Relaxed structures from a DFT study of a stack of HfO2 on Ge(001)

They can include metastable forms and reference structures, such as a clean host or a free molecule. Learned potentials proposed many of the starting structures, and made any amorphous part.

A periodic cell (Ge88H4Hf37O86), relaxed in r2SCAN:
215
Lattice="11.3521 0 0 0 11.3521 0 -0.0988 -0.4446 27.7928" pbc="T T T"
Ge 11.073 8.846 0.402
Ge 0.414 2.488 0.48
Ge 8.193 5.54 0.519
Ge 5.887 7.972 0.49
Ge 8.745 0.036 0.65
Ge 2.712 0.066 0.596
Ge 5.153 3.255 0.666
Ge 3.345 5.032 0.667
Ge 9.85 7.06 1.654
Ge 7.096 9.822 1.706
Ge 4.237 1.396 1.942
Ge 1.317 9.924 1.938
Ge 10.11 1.434 2.039
Ge 1.502 4.117 1.957
Ge 6.971 4.125 2.044
Ge 4.239 6.92 1.954
Ge 11.312 5.635 3.149
Ge 8.504 8.44 3.231
Ge 5.687 11.238 3.207
Ge 2.786 8.435 3.253
Ge 8.526 2.77 3.356
Ge 2.811 2.696 3.456
Ge 5.669 5.619 3.469
Ge 0.022 11.283 3.484
Ge 7.102 1.275 4.696
Ge 9.936 4.252 4.712
Ge 1.378 6.993 4.663
Ge 4.246 9.857 4.68
Ge 4.239 4.153 4.809
Ge 7.112 7.076 4.768
Ge 9.889 9.82 4.75
Ge 1.426 1.331 4.896
Ge 5.696 2.712 6.141
Ge 2.793 5.597 6.134
Ge -0.018 8.396 6.125
Ge 11.325 2.806 6.187
Ge 8.522 5.644 6.168
Ge 5.655 8.466 6.156
Ge 2.872 11.239 6.209
Ge 8.488 11.25 6.159
Ge 7.096 4.168 7.547
Ge 4.211 7.019 7.548
Ge 4.296 1.327 7.608
Ge 9.895 1.344 7.571
Ge 1.415 4.207 7.602
Ge 9.941 7.026 7.613
Ge 1.401 9.804 7.559
Ge 7.084 9.862 7.598
Ge 5.636 5.58 8.944
Ge -0.021 -0.108 8.954
Ge 5.693 -0.09 9.034
Ge 2.854 2.769 8.989
Ge 8.508 2.784 8.999
Ge -0.002 5.604 9.026
Ge 2.792 8.399 9.003
Ge 8.526 8.469 9.018
Ge 1.405 1.316 10.334
Ge 7.067 7.007 10.333
Ge 7.113 1.355 10.423
Ge 4.24 4.203 10.446
Ge 9.965 4.164 10.433
Ge 4.225 9.823 10.38
Ge 1.364 7.028 10.482
Ge 9.951 9.878 10.487
Ge 8.529 5.66 11.749
Ge 2.799 -0.09 11.751
Ge 0.032 2.676 11.818
Ge 5.682 2.754 11.828
Ge 5.626 8.373 11.76
Ge 8.577 0.021 11.884
Ge 2.74 5.566 11.879
Ge -0.002 8.459 11.977
Ge 7.284 4.084 13.138
Ge 7.049 9.901 13.069
Ge 4.157 1.357 13.168
Ge 4.191 6.968 13.238
Ge 1.322 4.136 13.309
Ge 1.48 9.923 13.34
Ge 10.045 1.34 13.421
Ge 9.891 6.991 13.354
Ge 5.891 5.628 14.301
Ge 5.504 -0.186 14.436
Ge 10.813 5.089 14.548
Ge 8.183 8.351 14.543
Ge 9.12 3.283 14.613
Ge 3.18 8.727 14.629
Ge 2.62 2.539 14.68
O 6.756 7.211 14.701
Ge 0.264 0.078 14.906
O 4.379 9.992 15.234
O 1.478 1.338 15.527
H 6.315 0.474 15.566
O 5.834 5.184 16.016
H 11.261 5.344 15.975
O 3.536 2.847 16.116
O 2.57 8.454 16.227
O 8.707 2.996 16.319
O 7.981 8.8 16.251
O 10.874 10.79 16.335
O 2.984 5.63 16.354
O 8.447 5.918 16.669
Hf 6.557 7.101 16.856
O -0.01 7.907 17.017
O 4.934 8.05 17.192
O 4.303 0.529 17.331
Hf 1.811 6.898 17.427
O 8.06 0.486 17.482
O 5.763 3.013 17.501
Hf 7.475 4.164 17.468
Hf 3.965 4.397 17.543
O 2.058 10.64 17.535
Hf 3.996 9.797 17.562
Hf 2.403 1.303 17.716
O 0.236 5.639 17.919
Hf 6.185 1.089 17.956
Hf 0.226 9.706 18.04
O 2.178 3.326 18.099
Hf 9.804 6.71 18.191
Hf 8.148 9.81 18.151
O 6.084 10.265 18.19
O 5.812 5.609 18.361
Hf 9.711 1.544 18.5
O 7.581 7.695 18.522
O 0.476 1.201 18.571
O 9.835 8.611 18.838
O 9.837 10.89 18.84
O 2.784 5.671 18.89
O 1.849 8.325 18.894
O 8.013 2.697 18.975
O 10.436 3.469 18.965
O 8.297 5.24 18.968
Hf 0.881 4.264 19.288
O 3.934 9.881 19.576
O 2.863 1.118 19.749
O 5.734 0.96 19.855
O 4.229 3.753 19.858
Hf 6.758 6.426 19.932
O 0.566 10.212 20.061
O 7.732 10.174 20.128
O 10.212 6.131 20.173
Hf 9.044 4.013 20.466
O 5.944 8.152 20.508
O 10.06 1.37 20.601
Hf 5.728 10.231 20.576
Hf 0.977 0.855 20.66
O 1.24 2.874 20.822
Hf 3.387 5.429 20.845
Hf 2.402 9.096 20.753
Hf 4.414 2.08 20.887
O 1.23 5.445 21.008
Hf 9.566 10.391 20.953
O 7.829 5.425 21.336
O 3.332 7.353 21.329
O 5.35 5.774 21.475
O 10.443 3.922 21.91
Hf 10.969 6.745 21.929
O 9.532 8.574 21.898
O 4.166 9.544 22.04
O 2.01 10.841 21.986
O 8.05 3.006 22.056
O 0.889 8.32 22.134
O 5.425 0.319 22.217
O 10.897 -0.135 22.361
O 8.362 0.137 22.352
Hf 5.153 7.756 22.402
O 3.207 1.748 22.473
O 5.333 3.139 22.487
O 3.033 4.392 22.532
Hf 1.006 3.893 22.623
Hf 9.664 1.835 22.734
O 6.742 9.216 22.717
Hf 6.761 4.489 22.77
Hf 3.645 -0.124 23.293
O 0.351 2.049 23.383
O 9.532 6.439 23.351
O 6.765 6.696 23.375
O 0.636 5.726 23.522
Hf 0.597 9.878 23.45
Hf 8.377 8.204 23.638
Hf 6.806 -0.184 23.729
Hf 3.855 3.202 23.968
O 4.596 7.487 24.33
O 2.433 9.873 24.304
O 9.559 3.405 24.422
O 10.327 9.06 24.433
O 9.276 0.979 24.608
O 5.002 10.427 24.617
O 6.71 1.631 24.733
O 1.868 3.693 24.663
O 7.39 4.535 24.73
O 4.895 4.725 24.763
O 3.108 1.396 24.916
O 7.968 9.884 24.887
O 0.286 -0.139 25.132
Hf 9.38 5.384 25.06
Hf 1.133 1.723 25.23
Hf 6.084 6.306 25.29
Hf 1.453 5.734 25.438
O 8.128 6.999 25.464
Hf 8.248 2.453 25.62
Hf 3.682 8.879 25.555
Hf 9.71 10.634 25.583
O 2.183 7.531 25.687
O 11.006 5.742 26.164
O 11.191 2.474 26.647
O 5.24 7.816 26.647
O 2.611 4.955 26.906
H 0.292 8.056 26.874
O 8.498 0.599 26.98
H 5.53 2.419 27.046
O 8.636 4.119 26.95
O 3.394 9.953 27.239
O 1.574 0.888 27.583
O 6.701 6.059 27.609
O 9.853 9.784 27.579

A periodic cell (Ge88H4Hf37O86), relaxed in HSE06:
215
Lattice="11.3521 0 0 0 11.3521 0 -0.0988 -0.4446 27.7928" pbc="T T T"
Ge 11.073 8.835 0.42
Ge 0.42 2.474 0.495
Ge 8.187 5.54 0.521
Ge 5.886 7.973 0.492
Ge 2.71 0.056 0.604
Ge 8.759 0.012 0.654
Ge 5.135 3.258 0.678
Ge 3.329 5.035 0.679
Ge 9.845 7.05 1.667
Ge 7.097 9.817 1.713
Ge 4.231 1.39 1.95
Ge 10.112 1.422 2.048
Ge 1.498 4.108 1.973
Ge 6.966 4.122 2.046
Ge 4.242 6.917 1.961
Ge 1.317 9.917 1.951
Ge 11.308 5.628 3.156
Ge 8.501 8.433 3.239
Ge 5.689 11.236 3.21
Ge 2.788 8.428 3.259
Ge 8.524 2.765 3.353
Ge 2.81 2.687 3.466
Ge 5.669 5.615 3.473
Ge 0.024 11.277 3.496
Ge 7.103 1.273 4.696
Ge 9.933 4.247 4.713
Ge 1.377 6.987 4.665
Ge 4.247 9.854 4.681
Ge 4.24 4.148 4.812
Ge 7.11 7.071 4.774
Ge 9.888 9.813 4.754
Ge 1.425 1.326 4.907
Ge 5.698 2.707 6.142
Ge 2.792 5.593 6.134
Ge -0.017 8.39 6.126
Ge 11.321 2.804 6.189
Ge 8.522 5.639 6.171
Ge 5.654 8.464 6.158
Ge 2.876 11.233 6.213
Ge 8.488 11.248 6.158
Ge 7.095 4.165 7.547
Ge 4.209 7.018 7.547
Ge 4.298 1.324 7.61
Ge 9.894 1.342 7.572
Ge 1.414 4.205 7.6
Ge 9.942 7.022 7.615
Ge 1.402 9.799 7.56
Ge 7.083 9.862 7.595
Ge -0.021 -0.111 8.949
Ge 5.634 5.578 8.938
Ge 5.694 -0.094 9.034
Ge 2.852 2.766 8.985
Ge 8.508 2.783 8.999
Ge 0.003 5.602 9.025
Ge 2.792 8.396 9.004
Ge 8.527 8.471 9.011
Ge 1.405 1.312 10.329
Ge 7.065 7.011 10.319
Ge 7.114 1.353 10.42
Ge 4.236 4.205 10.438
Ge 9.968 4.162 10.429
Ge 4.225 9.822 10.38
Ge 1.367 7.026 10.483
Ge 9.952 9.877 10.482
Ge 2.798 -0.091 11.749
Ge 8.534 5.672 11.728
Ge 0.032 2.671 11.813
Ge 5.674 2.753 11.812
Ge 5.628 8.371 11.755
Ge 8.581 0.021 11.879
Ge 2.744 5.564 11.882
Ge -0.001 8.46 11.97
Ge 7.279 4.093 13.095
Ge 7.051 9.901 13.059
Ge 4.155 1.362 13.162
Ge 4.198 6.969 13.239
Ge 1.322 4.129 13.304
Ge 9.89 6.998 13.342
Ge 1.477 9.921 13.337
Ge 10.044 1.338 13.418
Ge 5.912 5.635 14.292
Ge 5.501 -0.187 14.422
Ge 10.8 5.082 14.526
Ge 8.188 8.358 14.538
Ge 9.093 3.289 14.572
Ge 3.181 8.726 14.628
Ge 2.612 2.531 14.682
O 6.775 7.212 14.687
Ge 0.264 0.072 14.907
O 4.367 10.003 15.21
O 1.473 1.331 15.512
H 6.319 0.467 15.551
O 5.869 5.186 15.998
H 11.246 5.332 15.954
O 3.514 2.838 16.121
O 2.587 8.443 16.225
O 7.988 8.807 16.24
O 8.637 3.022 16.257
O 10.89 10.765 16.329
O 2.999 5.621 16.365
O 8.46 5.933 16.67
Hf 6.572 7.106 16.843
O 0.016 7.885 17.006
O 4.963 8.079 17.156
O 4.312 0.536 17.334
Hf 1.817 6.888 17.425
O 8.075 0.487 17.506
O 5.755 3.018 17.507
Hf 7.463 4.173 17.459
Hf 4.013 9.807 17.545
O 2.07 10.639 17.525
Hf 3.956 4.381 17.555
Hf 2.405 1.295 17.72
O 0.243 5.622 17.913
Hf 6.196 1.096 17.965
Hf 0.239 9.687 18.039
O 2.183 3.316 18.112
Hf 9.817 6.692 18.172
Hf 8.159 9.807 18.158
O 6.089 10.282 18.196
O 5.817 5.62 18.345
Hf 9.714 1.532 18.541
O 7.569 7.708 18.519
O 0.475 1.201 18.576
O 9.836 8.601 18.774
O 2.777 5.658 18.897
O 1.844 8.31 18.892
O 9.841 10.877 18.881
O 8.014 2.709 18.962
O 10.433 3.464 18.97
O 8.295 5.25 18.959
Hf 0.882 4.256 19.291
O 3.936 9.865 19.559
O 2.865 1.117 19.753
O 5.727 0.968 19.859
O 4.229 3.758 19.87
Hf 6.756 6.437 19.92
O 0.613 10.214 20.042
O 7.723 10.179 20.132
O 10.217 6.128 20.173
Hf 9.044 4.033 20.461
O 5.951 8.16 20.519
O 10.046 1.372 20.616
Hf 5.717 10.238 20.562
Hf 0.982 0.846 20.658
Hf 2.406 9.098 20.742
O 1.233 2.868 20.827
Hf 3.385 5.433 20.85
Hf 4.412 2.087 20.898
O 1.229 5.436 21.009
Hf 9.531 10.427 20.993
O 7.822 5.439 21.324
O 3.333 7.355 21.338
O 5.349 5.784 21.466
O 10.438 3.919 21.914
Hf 10.97 6.75 21.929
O 9.533 8.596 21.907
O 8.05 3.03 22.047
O 4.171 9.554 22.025
O 2.012 10.838 21.99
O 0.887 8.325 22.123
O 5.423 0.32 22.22
O 10.912 -0.122 22.354
O 8.361 0.161 22.374
Hf 5.153 7.764 22.399
O 3.21 1.748 22.478
O 5.332 3.146 22.499
O 3.03 4.389 22.53
Hf 1.004 3.899 22.62
Hf 9.66 1.866 22.748
O 6.747 9.22 22.735
Hf 6.758 4.505 22.761
Hf 3.643 -0.125 23.291
O 0.343 2.069 23.397
O 9.532 6.451 23.352
O 6.757 6.702 23.368
Hf 0.602 9.881 23.441
O 0.637 5.731 23.517
Hf 8.38 8.211 23.644
Hf 6.79 -0.195 23.741
Hf 3.849 3.212 23.971
O 4.603 7.501 24.332
O 2.438 9.865 24.297
O 9.533 3.41 24.427
O 10.334 9.071 24.432
O 9.315 0.989 24.626
O 4.995 10.437 24.62
O 1.865 3.702 24.664
O 7.375 4.564 24.718
O 6.739 1.614 24.759
O 4.879 4.733 24.773
O 3.1 1.409 24.914
O 7.982 9.898 24.887
O 0.302 -0.141 25.129
Hf 9.357 5.39 25.057
Hf 1.128 1.729 25.231
Hf 6.078 6.31 25.282
Hf 1.443 5.733 25.443
O 8.118 7.012 25.455
Hf 8.269 2.429 25.644
Hf 3.672 8.872 25.562
Hf 9.725 10.634 25.586
O 2.183 7.525 25.691
O 10.99 5.745 26.148
O 11.199 2.462 26.667
O 5.234 7.813 26.655
O 8.621 4.127 26.948
O 2.574 4.96 26.931
H 0.3 8.028 26.902
O 8.513 0.581 26.993
H 5.502 2.414 27.058
O 3.386 9.949 27.244
O 1.57 0.874 27.611
O 6.713 6.077 27.623
O 9.861 9.767 27.586
